Relaxed surfaces of Bi2Ge3Te6 (C2/m)

Miller indices refer to the conventional cell with roughly a = 15.2 Å, b = 4.3 Å, c = 22.7 Å, beta = 109.8°. A slab's termination, or an adsorbate's site, needn't be the most stable one. Unless it was free, the lattice is the bulk crystal's, which may come from another functional.

A (11-4) slab (16 Bi, 24 Ge and 48 Te atoms), relaxed in r2SCAN+D4 with the first 32 atoms held:
88
Lattice="7.9751 0 0 -3.7285 25.8 0 0 0 27.8444" pbc="T T F"
Ge 4.572 3.869 11.594
Ge 0.783 25.644 11.625
Te 2.672 6.566 11.805
Te 2.379 2.294 11.925
Bi 0.663 9.042 12.128
Bi 0.492 4.73 12.315
Te -1.224 11.479 12.518
Te 6.458 7.206 12.638
Ge 4.558 9.903 12.849
Ge 4.618 13.928 12.818
Te 2.944 16.129 13.438
Te 2.777 12.061 13.462
Ge 0.482 14.846 13.481
Bi 1.286 19.059 13.572
Te -2.665 24.746 13.744
Te 4.323 20.208 13.811
Te -0.058 21.659 14.033
Te -1.045 17.122 14.1
Bi 2.979 22.808 14.273
Ge 7.511 1.221 14.363
Te 5.217 4.006 14.383
Te 1.321 25.738 14.407
Ge 3.375 2.14 15.026
Ge 3.435 6.165 14.996
Te 1.535 8.861 15.207
Te 1.242 4.589 15.326
Bi -0.474 11.337 15.529
Bi -0.645 7.025 15.717
Te 5.614 13.774 15.92
Te 5.321 9.502 16.039
Ge 3.482 16.223 16.219
Ge 3.422 12.198 16.25
Te 2.486 16.986 7.225
Bi 4.912 18.498 7.436
Te 3.54 21.09 7.61
Te 4.116 25.178 7.611
Ge -2.288 22.889 7.711
Te -0.101 12.662 8.005
Ge 5.744 1.745 8.318
Te 3.94 4.066 8.314
Ge 1.996 23.745 8.295
Te 0.027 25.74 8.288
Bi 1.812 2.265 9.001
Bi 1.988 6.65 8.95
Te -0.173 4.762 9.202
Te -0.112 8.938 9.21
Ge 5.991 11.827 9.718
Ge 5.674 7.457 9.913
Te 4.087 13.855 10.037
Bi 2.534 16.792 10.144
Te 3.937 9.634 10.159
Ge 1.415 12.691 10.31
Te -2.511 18.063 10.289
Te -1.59 22.642 10.384
Te 1.126 19.384 10.626
Te 0.08 15.026 10.821
Bi 4.046 20.63 10.823
Te 6.341 1.763 11.032
Te 2.458 23.519 11.033
Ge -3.08 24.842 11.003
Te 1.653 14.305 16.813
Ge -0.631 17.026 16.842
Te 1.806 18.349 16.812
Te -0.062 1.042 17.023
Bi 0.218 21.237 17.022
Te 3.139 22.484 17.218
Ge 6.579 3.377 17.534
Te -2.12 19.225 17.461
Te -1.199 23.804 17.555
Te 4.056 6.434 17.686
Bi 1.731 25.076 17.701
Te 3.906 2.212 17.808
Ge 2.32 8.61 17.931
Ge 2.003 4.241 18.126
Te 0.13 7.13 18.634
Te 0.191 11.306 18.643
Bi -1.794 13.803 18.843
Bi 6.006 9.418 18.894
Te 4.053 12.001 19.53
Ge 2.249 14.322 19.527
Ge 2.269 18.122 19.55
Te 4.238 16.127 19.557
Te 0.119 3.406 19.839
Ge -1.423 18.978 20.133
Te 0.149 16.69 20.233
Te 0.725 20.777 20.234
Bi -0.647 23.369 20.408
Te 1.778 24.881 20.619

A (51-4) slab (20 Bi, 30 Ge and 60 Te atoms), relaxed in r2SCAN+D4 with the first 54 atoms held:
110
Lattice="13.1297 0 0 -5.0266 21.7477 0 0 0 28.8401" pbc="T T F"
Te -2.201 18.878 11.577
Te 7.459 11.2 11.806
Bi 2.162 10.384 11.893
Te 2.874 15.548 11.942
Ge 6.948 6.499 11.954
Te 4.55 8.01 11.996
Bi 5.262 13.174 12.045
Ge 0.476 17.059 11.984
Te -0.035 12.358 12.132
Te 9.624 4.68 12.361
Bi 12.151 2.884 12.554
Ge -0.397 7.017 12.608
Te 10.424 8.611 12.761
Te 1.623 1.037 12.86
Ge -0.869 20.679 13.12
Te 2.377 4.795 13.228
Te 1.594 19.216 13.161
Ge 4.84 3.331 13.269
Te 7.375 1.227 13.529
Te 6.677 15.4 13.628
Ge 4.369 16.994 13.781
Bi 4.95 21.127 13.835
Te 7.477 19.331 14.028
Bi -1.29 10.837 14.344
Te 4.007 11.653 14.257
Ge 3.496 6.951 14.405
Te 1.098 8.462 14.447
Te -0.579 16.001 14.393
Ge -2.977 17.512 14.435
Bi 1.809 13.626 14.496
Te 9.642 12.811 14.583
Te 6.172 5.133 14.812
Bi 8.699 3.336 15.005
Ge 9.28 7.469 15.06
Te 6.971 9.063 15.212
Te 11.301 1.489 15.311
Te -1.858 19.669 15.612
Ge -4.321 21.132 15.571
Ge 1.388 3.784 15.72
Te -1.075 5.247 15.679
Te 3.923 1.679 15.98
Te 3.225 15.853 16.079
Ge 0.916 17.447 16.232
Bi 1.497 21.58 16.287
Te 4.024 19.783 16.479
Te 0.554 12.105 16.708
Bi 8.387 11.29 16.795
Te 9.099 16.454 16.844
Ge 0.043 7.404 16.856
Te 10.775 8.915 16.898
Bi -1.643 14.079 16.947
Ge 6.701 17.965 16.886
Te 6.19 13.263 17.034
Te 2.72 5.585 17.263
Te 7.216 11.331 7.36
Te 4.187 7.504 8.043
Ge 6.306 5.887 8.329
Te 9.23 3.672 8.388
Te 1.197 0.171 8.639
Ge 11.676 2.133 8.687
Te 1.427 18.246 9.081
Bi -0.96 19.994 9.116
Bi 5.759 9.988 9.38
Te 6.396 15.073 9.444
Te 8.066 7.503 9.629
Te 3.44 11.86 9.68
Bi 8.486 12.987 9.666
Ge 10.249 5.696 9.795
Ge 4.035 16.761 9.762
Te -0.018 4.055 9.891
Bi 2.593 2.094 10.241
Te 5.265 0.537 10.301
Ge 2.949 6.532 10.302
Te 0.711 8.146 10.329
Te 5.762 4.319 10.712
Ge 2.643 20.049 10.692
Ge 8.193 2.852 10.815
Te 5.142 18.848 10.923
Te 10.815 0.788 11.028
Bi -4.739 20.594 11.312
Te -3.05 15.037 11.355
Ge 7.859 16.51 11.358
Bi 5.258 3.869 17.528
Ge 5.79 7.953 17.483
Te 3.569 9.426 17.485
Te 7.86 1.928 17.813
Te 8.506 5.615 17.917
Ge 5.456 21.612 18.026
Ge 11.006 4.415 18.148
Te 7.887 20.145 18.128
Te 0.28 2.179 18.539
Te -0.192 16.317 18.511
Ge -2.43 17.931 18.538
Bi 2.952 0.622 18.599
Te 0.537 20.408 18.949
Ge 3.4 18.767 19.045
Ge 9.614 7.702 19.079
Bi 5.163 11.476 19.174
Te 10.209 12.604 19.16
Te 5.583 16.961 19.211
Te 7.253 9.39 19.396
Bi 7.89 14.476 19.46
Bi 1.479 4.469 19.724
Te -0.908 6.218 19.759
Ge 7 0.583 20.153
Te 4.348 2.545 20.201
Ge 7.343 18.576 20.511
Te 4.418 20.792 20.452
Te -3.668 16.96 20.797
Te 6.433 13.133 21.481

A (11-3) slab (12 Bi, 18 Ge and 36 Te atoms), relaxed in r2SCAN+D4 with the first 26 atoms held:
66
Lattice="7.9751 0 0 -2.5918 23.7495 0 0 0 25.3033" pbc="T T F"
Ge 5.755 10.453 10.555
Te 6.353 0.409 10.683
Te 3.913 8.513 10.925
Ge 1.92 22.22 11.053
Ge 1.619 11.267 11.343
Te 4.081 12.543 11.484
Ge 4.572 2.458 11.599
Te 2.379 0.851 11.7
Bi 2.423 15.423 12.036
Te 2.672 5.096 12.194
Te 0.092 13.43 12.282
Bi 0.492 3.206 12.436
Te 5.46 16.526 12.438
Bi 0.663 7.501 12.868
Te 1.079 17.931 12.865
Te -1.529 21.027 13.021
Te 6.458 5.611 13.11
Bi 4.116 19.033 13.267
Te 6.751 9.856 13.603
Ge 4.558 8.249 13.705
Te 2.458 21.914 13.819
Ge 4.919 23.19 13.96
Ge 4.618 12.237 14.25
Te 5.217 2.194 14.378
Te 2.777 10.298 14.62
Ge 3.375 0.255 14.748
Te 4.59 6.586 7.551
Te 5.434 10.705 7.852
Te 1.083 22.701 7.934
Ge 5.632 0.841 8.047
Ge 1.78 20.067 8.078
Te 3.764 2.876 8.281
Ge 3.088 9.398 8.288
Bi 4.098 13.393 8.56
Te -1.299 14.779 8.601
Te 1.379 11.586 8.703
Bi 1.499 1.182 8.896
Te 2.41 16.035 9.128
Te -0.291 3.59 9.286
Bi 1.998 5.569 9.272
Bi 5.224 17.114 9.536
Te -0.263 19.319 9.658
Ge 5.628 6.381 9.934
Te -0.013 7.891 9.864
Te 3.652 20.193 10.22
Ge -1.79 21.485 10.332
Ge 0.353 12.971 14.971
Te 2.886 14.263 15.084
Te 1.168 2.816 15.439
Ge 3.502 4.327 15.369
Te -1.174 15.138 15.645
Bi 1.314 17.342 15.767
Bi 7.132 5.138 16.032
Te 1.446 7.117 16.018
Te 4.128 18.422 16.176
Bi -0.345 9.525 16.407
Te 5.159 22.87 16.6
Te -0.138 19.678 16.702
Bi 2.441 21.064 16.743
Ge 6.042 1.309 17.015
Te 5.366 7.831 17.023
Ge 4.758 14.389 17.225
Ge 3.498 9.866 17.257
Te 5.456 11.755 17.37
Te 3.696 0.002 17.451
Te 4.54 4.121 17.752

A (113) slab (16 Bi, 24 Ge and 48 Te atoms), relaxed in r2SCAN+D4 with the first 38 atoms held:
88
Lattice="7.9751 0 0 4.2285 25.7227 0 0 0 28.8707" pbc="T T F"
Te 4.166 4.296 11.478
Te 10.172 17.594 11.737
Te 5.596 8.304 11.975
Ge 8.439 10.967 12.045
Te 4.713 21.071 12.243
Bi 5.039 1.378 12.475
Bi 10.38 14.757 12.568
Te 6.017 24.913 12.587
Te 1.622 7.651 12.872
Bi 5.234 17.806 12.891
Bi 6.347 5.463 12.984
Te 2.926 11.492 13.216
Ge 7.174 21.597 13.414
Te 10.018 24.26 13.484
Te 5.441 14.969 13.722
Te 7.219 2.544 13.981
Ge 2.267 5.121 14.053
Ge 3.464 8.953 14.356
Te 6.912 11.254 14.386
Te 7.565 19.029 14.485
Ge 11.013 21.33 14.515
Ge 4.235 25.162 14.817
Te 3.029 2.016 14.889
Te 9.036 15.314 15.149
Te 4.459 6.023 15.387
Ge 7.303 8.686 15.457
Te 3.576 18.791 15.654
Bi 8.13 24.82 15.887
Bi 9.243 12.477 15.979
Te 4.88 22.632 15.999
Te 8.46 5.37 16.284
Bi 4.098 15.526 16.303
Bi 5.21 3.183 16.396
Te 1.789 9.212 16.628
Ge 6.038 19.316 16.825
Te 8.881 21.98 16.895
Te 4.305 12.689 17.133
Te 6.082 0.264 17.393
Ge 4.434 9.425 7.38
Te 5.508 6.839 7.913
Te 8.836 15.719 7.852
Ge 0.974 0.325 8.128
Te 11.188 19.683 8.132
Te 6.532 10.767 8.436
Ge 9.428 13.244 8.784
Te 5.699 23.433 8.844
Bi 3.217 16.896 9.045
Bi 5.974 3.988 9.176
Te 2.945 1.634 9.271
Te 2.719 9.854 9.481
Bi 5.746 19.981 9.477
Bi 7.42 8.261 9.626
Te 3.986 13.754 9.758
Te 6.822 0.894 9.914
Te 6.485 17.313 10.242
Te 8.297 4.917 10.529
Ge 7.827 23.903 10.505
Ge 3.376 7.429 10.625
Ge 4.662 11.37 10.784
Te 7.948 13.478 11.137
Te 8.546 21.398 11.09
Ge 4.106 23.598 11.133
Ge 1.08 1.876 11.243
Ge 1.193 2.685 17.628
Ge 2.396 6.685 17.737
Te 6.529 16.805 17.734
Te 5.931 8.885 17.781
Ge 9.815 18.913 18.087
Ge 11.101 22.854 18.245
Te 6.18 25.366 18.342
Ge 6.65 6.38 18.366
Te 7.993 12.97 18.629
Te 3.427 3.667 18.956
Te 10.491 16.529 19.113
Bi 7.057 22.022 19.245
Bi 8.731 10.302 19.394
Te 3.783 20.429 19.39
Te 7.303 2.926 19.6
Bi 4.274 0.573 19.695
Bi 3.285 13.387 19.826
Te 8.778 6.85 20.026
Ge 5.049 17.039 20.087
Te 7.945 19.516 20.434
Ge 1.3 4.235 20.743
Te 3.289 10.6 20.739
Te 5.641 14.564 21.018
Te 8.969 23.444 20.958
Ge 10.044 20.858 21.491

A (111) slab (24 Bi, 36 Ge and 72 Te atoms), relaxed in r2SCAN+D4 with the first 50 atoms held:
132
Lattice="15.9503 0 0 1.9551 22.2353 0 0 0 26.3004" pbc="T T F"
Te 3.323 3.855 10.974
Te 11.298 3.855 10.974
Te 0.652 7.27 11.177
Te 8.628 7.27 11.177
Te 9.278 14.965 11.257
Te 17.253 14.965 11.257
Te 6.607 18.381 11.46
Te 14.583 18.381 11.46
Te 3.848 22.123 11.73
Te 11.823 22.123 11.73
Te 6.762 11.5 11.843
Te 14.737 11.5 11.843
Te 7.323 3.508 12.028
Te 15.299 3.508 12.028
Ge 3.764 15.825 12.211
Ge 11.739 15.825 12.211
Te 4.639 7.403 12.363
Te 12.614 7.403 12.363
Ge 8.8 19.649 12.452
Ge 16.775 19.649 12.452
Bi 4.073 1.46 12.806
Bi 12.048 1.46 12.806
Bi 1.824 12.057 12.877
Bi 9.799 12.057 12.877
Ge 1.19 5.203 13.04
Ge 9.165 5.203 13.04
Ge 7.603 15.909 13.34
Ge 15.578 15.909 13.34
Bi 6.969 9.055 13.504
Bi 14.945 9.055 13.504
Bi 4.72 19.652 13.575
Bi 12.695 19.652 13.575
Ge 7.969 1.463 13.928
Ge 15.944 1.463 13.928
Te 4.155 13.71 14.018
Te 12.13 13.71 14.018
Ge 5.029 5.288 14.17
Ge 13.004 5.288 14.17
Te 9.445 17.604 14.353
Te 17.42 17.604 14.353
Te 2.031 9.612 14.537
Te 10.006 9.612 14.537
Te 6.901 21.224 14.65
Te 14.876 21.224 14.65
Te 2.186 2.731 14.921
Te 10.161 2.731 14.921
Te 7.491 6.147 15.124
Te 15.466 6.147 15.124
Te 8.141 13.842 15.204
Te 16.116 13.842 15.204
Te 16.307 8.101 7.193
Te 10.234 16.212 7.222
Te 2.373 16.263 7.219
Te 8.002 19.729 7.493
Te 15.999 19.727 7.509
Te 3.591 1.292 7.712
Te 11.612 1.322 7.714
Te 7.837 12.548 7.718
Te 15.929 12.67 7.704
Te 0.744 4.327 7.913
Te 8.756 4.531 7.935
Te 13.75 8.282 8.311
Te 5.682 8.508 8.419
Ge 12.364 17.132 8.645
Ge 4.511 17.186 8.684
Ge 1.943 6.573 8.814
Bi 2.482 13.678 8.848
Bi 10.364 13.532 8.891
Ge 9.952 20.941 8.914
Ge 1.986 20.938 8.959
Ge 8.57 17.411 9.066
Ge 16.579 17.407 9.074
Bi 5.929 21.107 9.269
Bi 13.895 21.096 9.262
Ge 9.694 2.243 9.366
Bi 14.099 4.011 9.435
Ge 10.359 6.032 9.411
Ge 1.742 2.209 9.457
Bi 6.074 4.12 9.479
Bi 8.013 10.267 9.461
Bi 16.254 10.402 9.456
Te 13.135 14.94 10.044
Te 5.221 14.967 10.076
Ge 6.144 6.804 10.261
Ge 14.167 6.656 10.357
Te 2.699 18.643 10.446
Te 10.642 18.669 10.442
Te 3.104 10.923 10.482
Te 11.041 10.912 10.498
Te 8.225 22.159 10.782
Te 16.169 22.15 10.803
Te 5.556 17.129 15.38
Te 13.519 17.15 15.38
Te 2.611 21.162 15.62
Te 10.496 21.184 15.613
Te 6.158 2.519 15.902
Te 13.631 10.144 15.918
Te 5.714 10.221 15.852
Te 14.278 2.442 16.049
Te 11.337 6.425 16.028
Ge 2.638 14.308 16.109
Ge 10.616 14.281 16.118
Te 3.6 6.213 16.293
Bi 8.752 10.857 16.912
Bi 16.781 10.907 16.909
Bi 2.718 16.995 16.896
Bi 10.677 16.954 16.897
Ge 15.098 18.849 16.946
Ge 6.431 15.026 17.016
Ge 14.423 15.065 17.03
Ge 7.157 18.792 16.954
Bi 4.995 22.135 17.11
Bi 12.813 22.187 17.095
Ge 0.644 3.448 17.156
Ge 10.77 4.114 17.195
Ge 14.883 0.113 17.45
Ge 6.745 0.214 17.38
Bi 6.376 7.638 17.438
Bi 14.336 7.729 17.38
Ge 8.15 3.706 17.485
Ge 4.344 3.998 17.67
Te 3.11 12.559 17.94
Te 11.097 12.568 17.947
Te 8.088 16.547 18.458
Te 16.067 16.604 18.46
Te 0.883 8.596 18.631
Te 13.219 19.77 18.649
Te 8.88 8.59 18.682
Te 5.289 19.699 18.661
Te 0.938 1.313 18.874
Te 8.696 1.386 18.878
Te 6.464 4.932 19.169

A (111) slab (24 Bi, 36 Ge and 72 Te atoms), relaxed in r2SCAN+D4 with the first 50 atoms held:
132
Lattice="15.9503 0 0 1.9551 22.2353 0 0 0 26.3004" pbc="T T F"
Te 3.323 3.855 10.974
Te 11.298 3.855 10.974
Te 0.652 7.27 11.177
Te 8.628 7.27 11.177
Te 9.278 14.965 11.257
Te 17.253 14.965 11.257
Te 6.607 18.381 11.46
Te 14.583 18.381 11.46
Te 3.848 22.123 11.73
Te 11.823 22.123 11.73
Te 6.762 11.5 11.843
Te 14.737 11.5 11.843
Te 7.323 3.508 12.028
Te 15.299 3.508 12.028
Ge 3.764 15.825 12.211
Ge 11.739 15.825 12.211
Te 4.639 7.403 12.363
Te 12.614 7.403 12.363
Ge 8.8 19.649 12.452
Ge 16.775 19.649 12.452
Bi 4.073 1.46 12.806
Bi 12.048 1.46 12.806
Bi 1.824 12.057 12.877
Bi 9.799 12.057 12.877
Ge 1.19 5.203 13.04
Ge 9.165 5.203 13.04
Ge 7.603 15.909 13.34
Ge 15.578 15.909 13.34
Bi 6.969 9.055 13.504
Bi 14.945 9.055 13.504
Bi 4.72 19.652 13.575
Bi 12.695 19.652 13.575
Ge 7.969 1.463 13.928
Ge 15.944 1.463 13.928
Te 4.155 13.71 14.018
Te 12.13 13.71 14.018
Ge 5.029 5.288 14.17
Ge 13.004 5.288 14.17
Te 9.445 17.604 14.353
Te 17.42 17.604 14.353
Te 2.031 9.612 14.537
Te 10.006 9.612 14.537
Te 6.901 21.224 14.65
Te 14.876 21.224 14.65
Te 2.186 2.731 14.921
Te 10.161 2.731 14.921
Te 7.491 6.147 15.124
Te 15.466 6.147 15.124
Te 8.141 13.842 15.204
Te 16.116 13.842 15.204
Te 16.325 8.097 7.191
Te 10.229 16.199 7.217
Te 2.338 16.253 7.21
Te 7.979 19.708 7.491
Te 15.985 19.72 7.498
Te 3.583 1.286 7.709
Te 11.583 1.314 7.71
Te 7.835 12.548 7.728
Te 15.915 12.654 7.705
Te 0.74 4.319 7.904
Te 8.759 4.53 7.936
Te 13.755 8.27 8.302
Te 5.675 8.509 8.427
Ge 12.354 17.125 8.635
Ge 4.466 17.189 8.667
Ge 1.944 6.559 8.812
Bi 2.468 13.662 8.841
Bi 10.368 13.521 8.89
Ge 1.987 20.937 8.926
Ge 9.935 20.928 8.895
Ge 8.59 17.398 9.08
Ge 16.57 17.411 9.072
Bi 5.924 21.102 9.267
Bi 13.908 21.106 9.267
Ge 9.684 2.245 9.381
Bi 14.091 4.005 9.424
Ge 10.366 6.035 9.404
Ge 1.74 2.211 9.457
Bi 6.07 4.119 9.473
Bi 8.011 10.261 9.464
Bi 16.246 10.386 9.457
Te 13.134 14.943 10.04
Te 5.209 14.986 10.053
Ge 6.147 6.8 10.261
Ge 14.168 6.649 10.355
Te 2.682 18.664 10.45
Te 10.654 18.673 10.445
Te 3.099 10.922 10.478
Te 11.04 10.908 10.5
Te 8.227 22.151 10.78
Te 16.187 22.167 10.785
Te 5.551 17.135 15.39
Te 13.516 17.139 15.383
Te 2.598 21.134 15.646
Te 10.48 21.207 15.633
Te 13.636 10.143 15.926
Te 5.712 10.215 15.86
Te 14.265 2.434 16.034
Te 6.251 2.545 15.974
Te 11.334 6.424 16.039
Ge 2.636 14.309 16.108
Ge 10.615 14.283 16.116
Te 3.618 6.154 16.346
Bi 8.761 10.863 16.912
Bi 16.785 10.911 16.908
Bi 2.711 16.991 16.903
Bi 10.676 16.954 16.899
Ge 15.103 18.835 16.935
Ge 6.427 15.029 17.016
Ge 14.415 15.051 17.034
Ge 7.164 18.792 16.96
Ge 0.605 3.484 17.117
Bi 4.967 22.123 17.114
Bi 12.838 22.183 17.082
Ge 10.76 4.119 17.191
Ge 6.762 0.203 17.444
Bi 6.377 7.656 17.442
Bi 14.347 7.738 17.396
Ge 14.9 0.136 17.478
Ge 8.19 3.678 17.582
Ge 4.386 3.975 17.743
Te 3.117 12.562 17.938
Te 11.101 12.567 17.945
Te 8.085 16.543 18.463
Te 16.058 16.595 18.462
Te 0.896 8.603 18.633
Te 13.242 19.779 18.646
Te 8.891 8.591 18.674
Te 5.326 19.715 18.691
Te 0.946 1.36 18.875
Te 8.735 1.363 18.935
Te 6.516 4.943 19.216
